Relaxed point defects in AlAsTe (Pnma)

Each is one defect in a periodic cell, named by the atoms that it adds and removes. Nearby atoms may have rearranged, and its site needn't be the most stable one. Unless it was free, the lattice is the bulk crystal's, which may come from another functional.

One Al vacancy (Al15As16Te16, charge +1), loosely relaxed in r2SCAN+rVV10:
47
Lattice="7.2215 -7.8823 0 7.2215 7.8823 0 0 0 11.8292" pbc="T T T"
Al 8.483 5.018 0.588
As 3.69 -3.037 0.671
Al 8.344 1.138 0.72
Al 8.323 -2.881 0.753
As 10.777 -2.958 0.942
As 3.22 0.652 0.864
As 10.791 1.084 0.851
Te 0.657 -0.402 1.479
Te 7.049 -4.864 1.78
Te 6.991 -0.822 1.858
Te 7.062 3.192 1.895
Te 3.411 -1.069 4.133
Te 10.648 -1.06 4.06
Te 3.401 2.88 4.068
Te 10.602 2.886 4.108
As 7.16 -3.027 5.002
As 7.143 -6.977 5.119
As 7.194 0.968 5.062
Al 4.754 -3.039 5.244
Al 4.772 0.926 5.219
As 7.159 4.902 5.165
Al 11.932 0.923 5.262
Al 4.727 4.852 5.253
Al 9.651 -5.001 6.585
Al 9.602 -1.069 6.564
Al 2.464 -1.038 6.648
Al 9.613 2.89 6.617
As 7.217 -4.979 6.693
As 7.183 -1.04 6.666
As 7.19 2.914 6.762
As 7.247 6.891 6.798
Te 3.827 0.952 7.733
Te 3.778 -3.044 7.764
Te 10.944 -3.014 7.758
Te 10.919 0.893 7.758
Te 7.399 -6.769 9.6
Te 7.456 -2.827 10.019
Te 7.229 4.907 10.017
Te 7.342 1.121 10.062
As 3.632 -1.044 10.911
As 10.992 2.886 10.916
Al 6.233 -4.951 11.092
Al 13.575 -0.719 11.083
Al 6.061 -0.911 11.167
As 11.108 -0.947 11.222
As 3.391 2.804 11.203
Al 5.872 2.978 11.299

One Al vacancy (Al15As16Te16, charge -1), loosely relaxed in r2SCAN+rVV10:
47
Lattice="7.2215 -7.8823 0 7.2215 7.8823 0 0 0 11.8292" pbc="T T T"
Al 8.472 4.979 0.58
As 3.68 -3.057 0.705
Al 8.425 1.069 0.716
Al 8.367 -2.972 0.779
As 10.827 -3.002 0.938
As 3.22 0.654 0.866
As 10.86 1.012 0.884
Te 0.596 -0.504 1.496
Te 7.048 -4.907 1.816
Te 7.037 -0.878 1.86
Te 7.105 3.094 1.879
Te 3.422 -1.012 4.133
Te 10.648 -0.998 4.065
Te 3.398 2.928 4.079
Te 10.642 2.949 4.097
As 7.198 -2.94 5.016
As 7.171 -6.923 5.119
As 7.184 1.003 5.063
As 7.169 4.949 5.06
Al 4.791 -2.976 5.241
Al 4.763 0.981 5.247
Al 4.747 4.903 5.234
Al 11.969 0.97 5.253
Al 9.587 -4.936 6.571
Al 2.387 -1.001 6.619
Al 9.603 -0.992 6.551
Al 9.613 2.952 6.574
As 7.161 -4.914 6.738
As 7.184 -0.989 6.706
As 7.189 2.974 6.718
As 7.176 6.869 6.787
Te 3.762 -2.974 7.735
Te 10.936 -2.962 7.722
Te 3.748 0.996 7.727
Te 10.922 0.966 7.726
Te 7.359 -6.846 9.627
Te 7.219 4.846 10.024
Te 7.443 -2.9 10.063
Te 7.361 1.041 10.073
As 3.635 -1.052 10.935
As 10.999 2.858 10.941
Al 6.242 -5.045 11.147
As 11.041 -0.993 11.135
Al 13.507 -0.779 11.091
Al 6.066 -0.969 11.206
As 3.435 2.79 11.182
Al 5.9 2.906 11.31

One Al vacancy (Al15As16Te16, charge -3), relaxed in r2SCAN+rVV10:
47
Lattice="7.2215 -7.8823 0 7.2215 7.8823 0 0 0 11.8292" pbc="T T T"
Al 8.338 -3.059 0.729
As 4.223 0.996 0.664
Al 8.403 0.999 0.683
Al 8.351 5.049 0.725
As 10.771 -2.976 0.844
As 3.566 -2.928 0.831
As 10.822 0.993 0.861
Te 7.094 -5.006 1.827
Te 7.094 -0.983 1.837
Te 7.102 2.983 1.842
Te 7.11 7.002 1.836
Te 3.414 -0.984 4.088
Te 10.662 -0.985 4.072
Te 3.39 2.937 4.086
Te 10.686 2.951 4.062
As 7.204 -2.952 5.045
As 7.201 4.932 4.997
As 7.217 -6.891 5.11
As 7.182 0.986 5.052
Al 4.785 -2.946 5.223
Al 4.757 0.987 5.242
Al 12.014 0.981 5.238
Al 4.78 4.909 5.196
Al 9.626 -0.979 6.546
Al 9.623 2.952 6.527
Al 9.616 -4.911 6.594
Al 2.399 -0.996 6.582
As 7.204 -0.991 6.724
As 7.206 2.965 6.7
As 7.193 6.859 6.743
As 7.189 -4.912 6.779
Te 3.751 -2.971 7.715
Te 10.998 -2.935 7.703
Te 3.748 0.988 7.737
Te 10.95 0.995 7.706
Te 7.222 -6.92 9.773
Te 7.477 0.984 9.971
Te 7.347 -2.92 10.072
Te 7.326 4.863 10.087
As 3.58 -0.983 10.99
As 3.551 2.985 10.993
As 10.905 -0.989 11.068
As 10.92 2.97 11.057
Al 6.159 -5.027 11.208
Al 13.365 -0.908 11.221
Al 5.976 -0.81 11.213
Al 5.943 2.742 11.239

One Al vacancy (Al15As16Te16, charge -2, atomic moments summing to 0.5 μB), loosely relaxed in r2SCAN+rVV10:
47
Lattice="7.2215 -7.8823 0 7.2215 7.8823 0 0 0 11.8292" pbc="T T T"
Al 8.372 -3.064 0.734
Al 8.423 0.994 0.69
Al 8.382 5.049 0.728
As 10.823 -2.974 0.842
As 3.612 -2.936 0.831
As 3.797 0.989 0.779
As 10.847 0.988 0.86
Te 7.138 -5.019 1.819
Te 7.092 -0.983 1.832
Te 7.095 2.976 1.834
Te 7.159 7.015 1.819
Te 3.391 -0.987 4.083
Te 10.649 -0.989 4.067
Te 3.385 2.944 4.083
Te 10.657 2.952 4.067
As 7.192 -2.949 5.036
As 7.19 4.927 5.02
As 7.2 -6.895 5.105
As 7.169 0.989 5.064
Al 4.773 -2.947 5.212
Al 4.744 0.984 5.234
Al 11.995 0.981 5.231
Al 4.769 4.912 5.204
Al 9.61 -0.977 6.545
Al 9.612 2.953 6.543
Al 9.598 -4.914 6.583
Al 2.38 -0.993 6.581
As 7.189 -0.993 6.719
As 7.192 2.962 6.715
As 7.175 6.866 6.747
As 7.172 -4.91 6.761
Te 3.748 -2.964 7.71
Te 10.972 -2.937 7.706
Te 3.736 0.99 7.723
Te 10.942 0.989 7.709
Te 7.29 -6.907 9.755
Te 7.388 -2.968 10.045
Te 7.402 0.984 10.028
Te 7.379 4.919 10.049
As 10.946 -0.988 11.047
As 3.616 -0.942 11.014
As 3.609 2.931 11.022
As 10.949 2.962 11.038
Al 6.187 -5.064 11.21
Al 6.047 -0.982 11.192
Al 13.405 -0.862 11.217
Al 6.038 2.937 11.205

One As vacancy (Al16As15Te16, charge -1), relaxed in r2SCAN+rVV10:
47
Lattice="7.2215 -7.8823 0 7.2215 7.8823 0 0 0 11.8292" pbc="T T T"
Al 8.414 -2.957 0.682
Al 1.196 0.984 0.652
Al 8.415 0.986 0.679
Al 8.413 4.925 0.694
As 10.845 0.982 0.798
As 3.62 -2.976 0.859
As 10.838 -2.947 0.862
As 3.619 0.976 0.854
Te 7.067 -4.937 1.821
Te 7.069 6.914 1.832
Te 7.089 -0.984 1.852
Te 7.082 2.951 1.857
Te 3.346 -1.007 4.002
Te 3.335 2.957 3.999
Te 10.997 -0.804 4.205
Te 11.014 2.769 4.21
As 7.127 0.98 5.015
As 7.169 -2.89 5.086
As 7.167 4.862 5.074
Al 4.745 -2.907 5.233
Al 4.683 0.981 5.163
Al 4.738 4.869 5.209
Al 12.79 0.984 5.735
Al 9.408 -4.969 6.44
Al 2.18 -0.936 6.433
Al 9.737 -0.903 6.547
Al 9.733 2.877 6.541
As 7.014 -4.868 6.638
As 7.008 6.83 6.633
As 7.284 -0.901 6.697
As 7.283 2.872 6.687
Te 3.606 0.987 7.619
Te 10.845 -3.053 7.655
Te 3.601 -2.854 7.664
Te 11.032 0.991 7.878
Te 7.401 -6.908 9.991
Te 7.407 -2.957 10.017
Te 7.382 0.981 10.024
Te 7.404 4.913 10.029
As 3.64 -0.994 11.026
As 10.846 -1.005 10.983
As 3.637 2.963 11.028
As 10.851 2.978 10.982
Al 6.056 -4.931 11.149
Al 6.065 -0.998 11.192
Al 13.272 -0.99 11.16
Al 6.062 2.957 11.197

One As vacancy (Al16As15Te16, charge -3), relaxed in r2SCAN+rVV10:
47
Lattice="7.2215 -7.8823 0 7.2215 7.8823 0 0 0 11.8292" pbc="T T T"
Al 1.162 0.996 0.685
Al 8.396 1.003 0.71
Al 8.387 4.944 0.721
As 3.596 -2.948 0.829
Al 8.391 -2.943 0.757
As 3.591 0.983 0.821
As 10.83 1.008 0.833
As 10.819 -2.943 0.913
Te 7.027 -4.932 1.864
Te 7.028 -0.956 1.867
Te 7.055 2.966 1.882
Te 7.054 6.925 1.894
Te 10.702 -0.975 3.974
Te 10.638 2.925 4.005
Te 3.398 -0.977 4.065
Te 3.372 2.912 4.069
As 7.155 -2.917 5.113
As 7.153 0.978 5.061
As 7.163 4.852 5.12
Al 4.724 4.95 5.142
Al 4.714 -3.03 5.154
Al 4.726 0.97 5.229
Al 13.25 0.97 5.329
Al 9.755 -0.901 6.422
Al 9.47 -4.913 6.542
Al 2.249 -1.012 6.522
Al 9.736 2.86 6.455
As 7.306 -0.944 6.693
As 7.288 2.877 6.718
As 7.115 -4.765 6.79
As 7.12 6.716 6.763
Te 10.94 -2.976 7.641
Te 3.711 -2.941 7.649
Te 11.131 0.983 7.644
Te 3.638 0.974 7.68
Te 7.359 -6.913 10.027
Te 7.424 -2.95 10.062
Te 7.367 0.999 10.05
Te 7.365 4.923 10.062
As 3.619 -0.986 10.982
As 10.824 -0.981 11.029
As 3.604 2.96 11.019
As 10.834 2.958 10.973
Al 6.041 -4.914 11.173
Al 6.043 -0.992 11.197
Al 13.244 -0.993 11.226
Al 6.019 2.965 11.229

One As vacancy (Al16As15Te16, charge -2, atomic moments summing to 0.4 μB), loosely relaxed in r2SCAN+rVV10:
47
Lattice="7.2215 -7.8823 0 7.2215 7.8823 0 0 0 11.8292" pbc="T T T"
Al 8.4 -2.947 0.729
Al 1.177 0.994 0.671
Al 8.399 0.994 0.697
Al 8.398 4.938 0.722
As 3.605 0.982 0.825
As 10.83 0.988 0.82
As 3.609 -2.96 0.851
As 10.832 -2.951 0.871
Te 7.053 -4.932 1.857
Te 7.048 -0.968 1.859
Te 7.059 2.96 1.868
Te 7.059 6.925 1.868
Te 3.377 -0.986 4.039
Te 10.778 -0.93 4.045
Te 3.363 2.914 4.036
Te 10.796 2.84 4.076
As 7.152 -2.887 5.106
As 7.15 0.978 5.059
As 7.157 4.848 5.096
Al 4.717 -2.989 5.179
Al 4.713 0.968 5.209
Al 4.717 4.92 5.159
Al 13.08 0.99 5.573
Al 9.443 -4.941 6.486
Al 2.222 -0.979 6.484
Al 9.751 -0.904 6.459
Al 9.739 2.868 6.476
As 7.072 -4.798 6.731
As 7.302 -0.924 6.716
As 7.29 2.881 6.714
As 7.073 6.755 6.712
Te 10.89 -3.01 7.641
Te 3.662 -2.907 7.656
Te 3.624 0.983 7.657
Te 11.105 0.988 7.726
Te 7.372 -6.901 10.016
Te 7.38 0.992 10.034
Te 7.412 -2.953 10.052
Te 7.4 4.927 10.057
As 3.625 -0.989 10.994
As 10.835 -0.996 10.995
As 3.624 2.969 11.003
As 10.839 2.974 10.985
Al 6.044 -4.919 11.181
Al 6.051 -0.988 11.192
Al 13.259 -0.988 11.197
Al 6.047 2.966 11.206

One Te vacancy (Al16As16Te15, charge +2), relaxed in r2SCAN+rVV10:
47
Lattice="7.2215 -7.8823 0 7.2215 7.8823 0 0 0 11.8292" pbc="T T T"
Al 8.475 -2.851 0.609
Al 8.324 1.004 0.636
Al 8.463 4.861 0.607
As 3.684 -2.934 0.735
As 10.916 -2.974 0.75
As 3.79 0.987 0.832
As 10.733 0.995 0.851
Al 1.447 1.007 1.439
Te 7.03 -0.98 1.765
Te 7.024 2.99 1.765
Te 7.125 -4.83 1.896
Te 7.119 6.844 1.884
Te 3.483 -1.008 4.061
Te 10.652 -1.007 4.066
Te 3.476 2.938 4.066
Te 10.65 2.948 4.072
As 7.23 -6.903 5.004
As 7.235 -2.955 5.076
As 7.25 0.978 5.084
As 7.238 4.905 5.061
Al 4.811 -2.996 5.228
Al 4.825 0.966 5.222
Al 12.022 0.971 5.171
Al 4.812 4.934 5.214
Al 9.666 -4.94 6.561
Al 2.443 -0.989 6.552
Al 9.668 -0.986 6.58
Al 9.667 2.942 6.584
As 7.242 -4.973 6.69
As 7.242 -0.998 6.745
As 7.24 2.95 6.738
As 7.241 6.913 6.682
Te 3.787 -2.951 7.719
Te 11.017 -2.97 7.71
Te 3.786 0.977 7.707
Te 11.065 0.979 7.693
Te 7.417 0.996 9.927
Te 7.329 -3.086 10.017
Te 7.321 5.073 10.01
As 10.7 -0.833 10.895
As 10.714 2.825 10.886
As 3.598 -0.927 10.95
As 3.593 2.919 10.958
Al 6.052 -0.955 11.065
Al 6.048 2.947 11.064
Al 5.701 -4.45 11.535
Al 12.915 -1.438 11.524

One Te vacancy (Al16As16Te15, charge -2), relaxed in r2SCAN+rVV10:
47
Lattice="7.2215 -7.8823 0 7.2215 7.8823 0 0 0 11.8292" pbc="T T T"
Al 8.441 -3.057 0.522
As 10.867 -2.95 0.733
Al 1.144 0.704 0.688
Al 8.413 0.965 0.652
As 3.623 0.94 0.778
Al 8.259 5.087 0.791
As 3.494 -2.88 0.881
As 10.82 1.046 0.931
Te 7.122 -5.013 1.689
Te 7.086 -1.087 1.729
Te 7.018 2.929 1.767
Te 7.005 6.862 2.256
Te 3.474 -0.979 4.097
Te 10.622 -0.993 4.115
Te 3.466 2.958 4.099
Te 10.624 2.97 4.091
As 7.205 -6.839 5.035
As 7.227 5.014 5.004
As 7.202 -2.987 5.125
As 7.216 0.961 5.133
Al 11.993 1 5.217
Al 4.82 4.943 5.237
Al 4.772 -2.97 5.266
Al 4.8 0.987 5.266
Al 9.665 -4.91 6.594
Al 2.418 -0.968 6.567
Al 9.64 -0.978 6.613
Al 9.584 2.947 6.581
As 7.216 6.969 6.682
As 7.241 -4.954 6.778
As 7.216 -1.024 6.787
As 7.185 2.909 6.777
Te 3.717 -2.96 7.736
Te 11.025 -2.939 7.739
Te 11.001 1.01 7.719
Te 3.764 0.985 7.753
Te 7.31 -3.224 9.934
Te 7.426 0.938 9.985
Te 7.348 5.176 10.113
As 3.627 2.916 10.947
Al 5.898 -5.426 11.028
As 3.657 -1.016 10.975
Al 6.095 -1.131 11.059
As 11.16 -0.828 11.07
Al 6.072 3.031 11.069
As 10.699 3.033 11.122
Al 13.594 -0.253 11.159

One Te vacancy (Al16As16Te15, charge +1, atomic moments summing to 0.4 μB), loosely relaxed in r2SCAN+rVV10:
47
Lattice="7.2215 -7.8823 0 7.2215 7.8823 0 0 0 11.8292" pbc="T T T"
As 3.649 -2.926 0.711
Al 8.422 -2.915 0.682
Al 8.31 1.012 0.656
Al 8.414 4.947 0.666
As 10.872 -2.968 0.752
As 3.848 0.991 0.794
As 10.723 1.009 0.845
Te 7.011 -0.977 1.772
Te 7.024 3.007 1.779
Te 7.085 -4.886 1.888
Te 7.088 6.918 1.867
Al 1.72 1.014 2.157
Te 3.464 -1.018 4.026
Te 10.65 -1.019 4.017
Te 3.458 2.934 4.02
Te 10.651 2.952 4.029
As 7.239 -6.903 4.967
As 7.238 -2.951 5.038
As 7.255 4.899 5.011
As 7.234 0.966 5.051
Al 12.021 0.965 5.112
Al 4.817 -3.006 5.203
Al 4.806 0.958 5.183
Al 4.831 4.937 5.173
Al 9.663 -4.945 6.525
Al 2.441 -1.004 6.526
Al 9.673 -0.993 6.532
Al 9.665 2.927 6.537
As 7.238 6.898 6.641
As 7.238 -4.964 6.656
As 7.248 -1 6.722
As 7.239 2.943 6.701
Te 11.076 0.968 7.638
Te 3.781 -2.971 7.687
Te 11.021 -2.977 7.663
Te 3.781 0.968 7.672
Te 7.404 1.004 9.948
Te 7.351 -3.082 10.04
Te 7.317 5.076 10.031
As 3.59 -0.917 10.936
As 10.696 -0.84 10.916
As 10.725 2.851 10.89
As 3.585 2.929 10.957
Al 6.031 -0.954 11.079
Al 6.022 2.95 11.098
Al 5.73 -4.473 11.545
Al 12.924 -1.42 11.547

One Te vacancy (Al16As16Te15, charge -1, atomic moments summing to 0.4 μB), relaxed in r2SCAN+rVV10:
47
Lattice="7.2215 -7.8823 0 7.2215 7.8823 0 0 0 11.8292" pbc="T T T"
Al 8.432 -3.02 0.587
Al 1.129 0.862 0.601
As 10.866 -2.943 0.744
As 3.597 0.97 0.716
Al 8.359 0.973 0.656
Al 8.336 5.021 0.731
As 3.561 -2.914 0.848
As 10.762 1.007 0.939
Te 7.04 -1.056 1.742
Te 7.158 -4.968 1.834
Te 6.992 2.96 1.753
Te 7.032 6.909 2.038
Te 3.461 -0.978 4.091
Te 10.637 -0.999 4.1
Te 3.461 2.951 4.096
Te 10.636 2.965 4.085
As 7.216 -6.882 5.035
As 7.212 -2.972 5.102
As 7.211 0.98 5.129
As 7.216 4.942 5.093
Al 4.782 -2.962 5.244
Al 12.006 0.991 5.209
Al 4.787 0.985 5.269
Al 4.792 4.934 5.251
Al 9.656 -4.917 6.588
Al 2.428 -0.979 6.575
Al 9.654 -0.978 6.602
Al 9.644 2.954 6.589
As 7.231 -4.958 6.745
As 7.225 6.941 6.727
As 7.229 -1.009 6.78
As 7.224 2.955 6.787
Te 3.766 -2.954 7.732
Te 11.003 -2.946 7.747
Te 11.028 0.997 7.718
Te 3.754 0.988 7.757
Te 7.312 -3.278 10.003
Te 7.4 0.955 9.981
Te 7.361 5.217 10.083
As 3.638 -1.029 10.938
As 3.625 2.967 10.904
Al 6.07 -1.131 11.061
As 11.019 -0.857 11.05
As 10.792 2.96 11.104
Al 6.063 3.063 11.053
Al 5.996 -5.43 11.219
Al 13.467 -0.373 11.252

One interstitial Al atom (Al17As16Te16, charge +1), loosely relaxed in r2SCAN+rVV10:
49
Lattice="7.2215 -7.8823 0 7.2215 7.8823 0 0 0 11.8292" pbc="T T T"
Al 8.57 0.921 0.494
Al 1.31 1.078 0.506
As 10.848 -2.954 0.561
Al 8.402 -2.942 0.581
Al 8.528 4.944 0.555
As 3.719 -2.933 0.789
As 3.717 1.008 0.755
As 10.976 0.981 0.771
Te 7.129 -4.924 1.741
Te 7.141 -0.943 1.73
Te 7.185 2.92 1.655
Te 7.181 6.955 1.676
Al 5.285 4.907 2.669
Te 3.376 -1 4.071
Te 10.602 2.924 4.061
Te 10.573 -1.016 4.153
Te 3.345 2.963 4.165
As 7.173 -2.989 5.045
As 7.175 0.974 5.03
As 7.182 -6.909 5.09
As 7.09 4.936 5.11
Al 4.744 -2.98 5.193
Al 4.754 0.959 5.199
Al 11.976 0.979 5.227
Al 4.687 4.922 5.43
Al 2.405 -0.993 6.589
Al 9.596 2.952 6.56
As 7.153 -4.931 6.736
Al 9.588 -4.948 6.699
As 7.118 -1.005 6.687
Al 9.551 -0.979 6.671
As 7.171 2.899 6.733
As 7.2 6.933 6.785
Te 3.762 -2.98 7.695
Te 3.807 0.966 7.715
Te 10.967 0.993 7.72
Te 10.882 -2.946 7.873
Te 7.478 -6.846 9.872
Te 7.443 -2.947 9.914
Te 7.516 0.953 9.863
Te 7.537 4.936 9.88
As 3.749 2.906 10.836
As 3.697 -0.968 10.934
As 10.976 -0.908 10.856
Al 13.408 -0.961 10.99
Al 6.191 2.948 10.97
As 10.91 2.976 10.951
Al 6.11 -4.914 11.071
Al 6.123 -0.963 11.058

One interstitial Al atom (Al17As16Te16, charge +3), relaxed in r2SCAN+rVV10:
49
Lattice="7.2215 -7.8823 0 7.2215 7.8823 0 0 0 11.8292" pbc="T T T"
Al 8.546 -2.966 0.235
Al 1.176 0.9 0.705
Al 8.399 1.059 0.716
Al 8.337 4.922 0.712
As 3.556 -2.965 0.864
As 3.592 0.905 0.918
As 10.821 1.045 0.912
As 10.863 -2.962 1.146
Te 7.127 -4.857 1.725
Te 7.122 -1.065 1.726
Te 6.98 2.957 1.882
Te 6.978 6.893 1.875
Al 8.799 -2.954 3.03
Te 3.373 -0.964 4.042
Te 10.593 2.929 4.041
Te 10.632 -1.009 4.086
Te 3.421 2.977 4.086
As 7.2 -6.95 4.989
As 7.202 1.042 4.981
Al 4.683 -2.956 5.108
As 7.16 -2.953 5.067
As 7.234 4.938 5.063
Al 4.797 0.875 5.267
Al 12.016 1.101 5.277
Al 4.822 4.929 5.264
As 7.243 -4.954 6.631
Al 9.681 -4.926 6.617
Al 2.409 -0.979 6.581
As 7.244 -0.96 6.632
Al 9.682 -0.971 6.62
Al 9.625 2.968 6.58
As 7.197 2.946 6.712
As 7.206 6.905 6.726
Te 3.826 -2.945 7.647
Te 11.013 -2.947 7.748
Te 3.789 0.986 7.739
Te 11.005 1.008 7.744
Te 7.322 -2.968 9.755
Te 7.29 4.909 10.043
Te 7.327 -6.963 10.053
Te 7.333 1.023 10.064
Al 6.008 -4.9 11.023
As 3.58 -1.015 11.022
Al 6.009 -1.036 11.027
As 10.801 2.976 11.021
As 10.697 -1.026 11.214
Al 13.172 -1.03 11.231
As 3.477 2.99 11.222
Al 5.951 2.975 11.239

One interstitial Al atom (Al17As16Te16, charge -1), loosely relaxed in r2SCAN+rVV10:
49
Lattice="7.2215 -7.8823 0 7.2215 7.8823 0 0 0 11.8292" pbc="T T T"
Al 8.344 4.989 0.624
Al 8.114 -3.143 0.741
As 3.536 -2.783 0.738
Al 1 0.988 0.731
As 10.934 0.643 0.843
As 3.459 1.154 0.809
As 10.524 -3.101 1.062
Te 7.239 2.792 1.564
Te 6.748 -5.029 1.939
Te 7.012 -0.972 1.907
Te 6.928 6.823 1.885
Al 9.715 -1.025 2.045
Te 3.555 -0.968 3.849
Te 10.693 2.908 4.126
Te 3.528 2.987 4.111
Te 10.782 -0.943 4.523
As 7.307 -6.873 5.049
As 7.331 -2.927 5.043
Al 4.874 -2.917 5.064
As 7.284 4.893 5.07
Al 4.833 0.942 5.19
As 7.291 0.97 5.154
Al 4.895 4.824 5.415
Al 12.152 1.131 5.451
Al 2.55 -0.935 6.35
Al 9.744 -4.932 6.612
Al 9.722 3.02 6.637
As 7.312 -4.89 6.718
As 7.37 6.894 6.697
As 7.229 -1.031 6.786
As 7.293 2.953 6.804
Al 9.664 -0.97 6.952
Te 3.921 -2.847 7.554
Te 3.837 0.95 7.688
Te 11.07 -3.003 7.893
Te 11.052 1.081 7.913
Te 7.501 0.889 9.833
Te 7.322 4.944 9.962
Te 7.073 -6.946 10.126
Te 7.085 -3.132 10.151
As 10.562 3.582 10.612
As 3.621 2.606 10.653
Al 5.995 2.826 10.953
As 10.681 -1.32 11.068
As 3.645 -0.739 11.072
Al 13.089 -1.146 11.239
Al 6.099 -0.907 11.201
Al 5.481 -5.166 11.372
Al 9.134 1.889 11.694

One interstitial Al atom (Al17As16Te16, charge -3), loosely relaxed in r2SCAN+rVV10:
49
Lattice="7.2215 -7.8823 0 7.2215 7.8823 0 0 0 11.8292" pbc="T T T"
As 10.317 -3.109 0.453
Al 7.926 -2.872 0.564
Al 8.38 1.032 0.627
As 3.507 1.164 0.602
As 3.396 -2.882 0.713
As 10.793 0.839 0.836
Al 8.179 5.266 0.792
Al 1.083 1.061 0.855
Al 5.553 4.475 1.316
Te 6.811 -4.847 1.844
Te 6.84 -0.847 1.797
Te 7.682 2.987 2.194
Te 7.561 7.189 2.579
Al 5.32 4.96 3.823
Te 10.785 -0.939 4.147
Te 3.638 -1.008 4.182
Te 3.501 2.961 4.201
Te 10.892 2.961 4.179
As 7.359 0.911 5.029
As 7.466 4.946 5.137
As 7.428 -6.801 5.202
As 7.366 -2.976 5.236
Al 4.95 1.018 5.251
Al 12.226 0.98 5.304
Al 4.954 -2.95 5.384
Al 2.472 -0.96 6.603
Al 9.686 2.932 6.575
Al 9.833 -4.798 6.742
Al 9.839 -1.063 6.658
As 7.262 2.934 6.732
As 7.408 -0.945 6.789
As 7.276 6.88 6.805
As 7.402 -4.864 6.959
Te 3.907 0.97 7.737
Te 3.772 -2.967 7.77
Te 11.095 1.012 7.759
Te 11.105 -2.9 7.906
Te 7.469 4.741 9.481
Te 6.997 -2.985 9.936
Te 7.177 1.056 10.089
Te 7.172 -7.12 10.267
As 3.226 2.927 10.56
Al 5.714 3.246 10.827
As 10.927 -1.071 10.93
As 3.411 -0.89 10.89
As 10.607 2.912 11.009
Al 5.801 -0.929 11.135
Al 5.797 -5.051 11.185
Al 6.165 6.255 11.184

One interstitial Al atom (Al17As16Te16, charge +2, atomic moments summing to 0.5 μB), loosely relaxed in r2SCAN+rVV10:
49
Lattice="7.2215 -7.8823 0 7.2215 7.8823 0 0 0 11.8292" pbc="T T T"
Al 8.332 -2.964 0.334
Al 1.158 0.944 0.672
Al 8.383 1.029 0.692
Al 8.343 4.932 0.689
As 3.557 -2.947 0.84
As 3.582 0.952 0.834
As 10.701 -2.965 0.866
As 10.805 1.013 0.861
Te 7.021 -4.892 1.738
Te 7.02 -1.023 1.733
Te 6.978 2.961 1.831
Te 6.978 6.906 1.831
Al 8.773 -2.95 3.141
Te 3.4 -0.967 4.076
Te 10.681 -0.98 4.132
Te 3.461 2.939 4.128
Te 10.628 2.923 4.076
As 7.245 -6.92 5.036
As 7.226 1.006 5.042
As 7.25 4.922 5.07
Al 4.68 -2.959 5.189
As 7.14 -2.955 5.192
Al 4.816 0.893 5.305
Al 12.055 1.07 5.3
Al 4.837 4.92 5.277
Al 2.42 -0.981 6.601
Al 9.646 2.948 6.603
As 7.278 -4.982 6.729
Al 9.717 -4.934 6.656
Al 9.722 -0.974 6.661
As 7.279 -0.942 6.738
As 7.219 2.944 6.736
As 7.218 6.895 6.732
Te 3.792 -2.953 7.711
Te 11.058 -2.954 7.777
Te 3.802 0.963 7.781
Te 11.045 1.014 7.776
Te 7.269 -2.974 9.778
Te 7.348 -6.923 10.011
Te 7.382 1 10.018
Te 7.342 4.924 10.014
Al 5.958 -4.927 11.02
As 3.552 -1.003 10.988
Al 5.981 -0.997 11.007
As 10.755 -0.95 11.035
As 3.549 2.922 11.014
As 10.752 2.974 11.013
Al 13.195 -1.005 11.166
Al 5.989 2.961 11.159

One interstitial Al atom (Al17As16Te16, charge -2, atomic moments summing to 0.4 μB), loosely relaxed in r2SCAN+rVV10:
49
Lattice="7.2215 -7.8823 0 7.2215 7.8823 0 0 0 11.8292" pbc="T T T"
Al 5.283 -0.073 0.005
As 10.472 -2.756 0.278
Al 1.839 0.595 0.277
Al 8.012 -2.884 0.41
Al 8.408 0.881 0.729
Al 8.492 4.815 0.729
As 3.68 -3.064 0.798
As 10.849 0.883 0.811
As 3.955 1.826 0.946
Te 7.318 -5.097 1.597
Al 5.074 3.995 1.688
Te 7.252 6.942 1.704
Te 6.942 -1 1.928
Te 7.586 2.85 2.219
Te 10.884 2.931 4.045
Te 3.469 -1.001 4.146
Al 5.095 4.862 4.062
Te 10.623 -0.988 4.156
Te 3.256 2.94 4.395
As 7.204 0.955 5.097
As 7.35 4.952 5.089
As 7.292 -6.908 5.208
As 7.289 -2.984 5.202
Al 4.864 -2.96 5.289
Al 12.087 0.932 5.259
Al 4.774 0.999 5.31
Al 9.682 2.946 6.456
Al 2.416 -1.009 6.636
Al 9.725 -1.08 6.701
As 7.265 2.96 6.7
As 7.28 -0.98 6.816
As 7.209 6.837 6.809
As 7.236 -4.942 6.904
Al 9.698 -4.858 6.921
Te 3.759 -3.011 7.714
Te 11.009 1.016 7.703
Te 3.833 0.908 7.821
Te 11.051 -2.917 7.956
Te 7.487 -6.896 9.855
Te 6.98 -2.813 9.892
Te 7.547 4.89 10.027
Te 7.129 0.999 10.212
As 3.433 3.198 10.549
As 10.989 -0.78 10.744
As 3.354 -1.23 10.967
As 10.866 2.838 11.043
Al 5.828 3.169 11.028
Al 6.102 -4.967 11.054
Al 13.425 -0.962 11.054
